Relaxed structures: C2/m Ni3Sn4(001) on Pnma Sb2Se3(100)

2 cells of Ni3Sn4(001) on 1 of Sb2Se3(100), with [010] along [010]; the film is strained by −1.2% and −4.1% in the plane and +2.6% along its normal. The learned potential PET-MAD placed the film on the substrate, for up to three pairs of terminations. DFT then relaxed up to 6 Å on each side of the interface, with the rest of the substrate held and the rest of the film rigid, and the same atoms of each slab alone.

The interface (18 Ni, 16 Sb, 24 Se and 24 Sn atoms), relaxed in r2SCAN+rVV10:
82
Lattice="3.9915 0 0 0 11.6356 0 0 0 51.84" pbc="T T F"
Se 0.994 2.22 6.665
Sb 2.986 0.526 7.537
Se 2.988 5.281 7.482
Sb 0.992 4.043 8.726
Se 0.998 10.084 8.661
Sb 2.988 7.879 9.643
Se 2.992 1.492 9.915
Se 0.994 6.416 10.746
Sb 0.993 11.212 10.989
Se 2.994 9.385 11.814
Se 0.998 3.567 12.769
Sb 2.994 5.378 13.548
Se 2.994 0.633 13.76
Se 0.998 7.304 14.65
Sb 0.998 1.996 14.93
Sb 2.994 9.64 15.649
Se 2.994 4.331 15.93
Se 0.998 11.002 16.819
Sb 0.998 6.258 17.032
Se 2.994 8.068 17.811
Se 0.998 2.251 18.765
Sb 2.994 0.44 19.544
Se 2.994 5.184 19.757
Se 0.998 10.149 20.646
Sb 0.998 3.822 20.927
Sb 2.994 7.814 21.646
Se 2.994 1.487 21.926
Se 0.998 6.451 22.816
Sb 0.998 11.196 23.028
Se 2.994 9.385 23.807
Se 1.019 3.594 24.686
Sb 3.022 5.467 25.477
Se 3.013 0.639 25.756
Se 1.018 7.237 26.679
Sb 1.017 2.096 26.835
Sb 3.022 9.752 27.636
Se 3.015 4.281 27.837
Se 1.024 11.047 28.964
Sb 1.013 6.03 29.063
Se 3.014 7.95 29.647
Sn 3.022 4.382 31.61
Ni 1.026 2.739 31.833
Ni 3.021 8.585 31.819
Sn 1.025 10.179 31.769
Sn 3.022 1.217 32.193
Sn 1.026 7.021 32.444
Ni 1.027 4.723 33.31
Ni 3.021 10.614 33.325
Sn 1.026 2.455 34.326
Sn 3.022 8.319 34.37
Sn 3.022 5.139 34.855
Sn 1.026 10.969 34.929
Ni 3.022 0.976 35.021
Ni 1.026 6.781 35.096
Ni 1.026 1.328 36.743
Ni 3.022 7.146 36.743
Sn 3.022 3.012 36.872
Sn 1.026 8.83 36.872
Sn 1.026 5.685 37.499
Sn 3.022 11.502 37.499
Ni 1.026 3.438 38.474
Ni 3.022 9.255 38.474
Sn 1.026 1.194 39.45
Sn 3.021 7.012 39.45
Sn 3.022 3.869 40.073
Sn 1.026 9.687 40.073
Ni 1.025 5.551 40.205
Ni 3.021 11.369 40.205
Ni 1.025 0.061 41.871
Ni 3.021 5.879 41.871
Sn 3.02 1.717 42.044
Sn 1.024 7.535 42.044
Sn 1.024 4.385 42.584
Sn 3.02 10.203 42.584
Ni 1.023 2.079 43.59
Ni 3.019 7.896 43.59
Sn 3.018 5.675 44.714
Sn 1.022 11.492 44.714
Ni 1.022 4.127 45.066
Ni 3.017 9.944 45.066
Sn 3.019 2.516 45.214
Sn 1.023 8.334 45.214

The strained slab of C2/m Ni3Sn4(001) alone (18 Ni and 24 Sn atoms), relaxed in r2SCAN+rVV10:
42
Lattice="3.9915 0 0 0 11.6356 0 0 0 26.88" pbc="T T F"
Sn 3.023 4.407 6.687
Sn 1.027 10.225 6.686
Ni 1.027 2.761 6.858
Ni 3.023 8.579 6.858
Sn 3.023 1.203 7.218
Sn 1.027 7.021 7.218
Ni 1.027 4.772 8.32
Ni 3.023 10.59 8.32
Sn 1.028 2.478 9.331
Sn 3.023 8.296 9.331
Sn 3.023 5.142 9.852
Sn 1.028 10.96 9.851
Ni 3.023 0.979 10.015
Ni 1.028 6.797 10.015
Ni 1.028 1.33 11.707
Ni 3.024 7.148 11.707
Sn 3.024 3.014 11.836
Sn 1.028 8.832 11.836
Sn 1.028 5.686 12.463
Sn 3.024 11.504 12.463
Ni 1.028 3.44 13.439
Ni 3.024 9.257 13.439
Sn 1.028 1.196 14.414
Sn 3.023 7.014 14.414
Sn 3.024 3.871 15.037
Sn 1.028 9.689 15.037
Ni 1.027 5.553 15.169
Ni 3.023 11.37 15.169
Ni 1.027 0.063 16.836
Ni 3.023 5.881 16.836
Sn 3.022 1.719 17.008
Sn 1.026 7.537 17.008
Sn 1.026 4.387 17.548
Sn 3.022 10.204 17.548
Ni 1.025 2.081 18.554
Ni 3.021 7.898 18.554
Sn 3.02 5.676 19.679
Sn 1.024 11.494 19.679
Ni 1.024 4.128 20.03
Ni 3.019 9.946 20.03
Sn 3.021 2.518 20.178
Sn 1.025 8.336 20.178
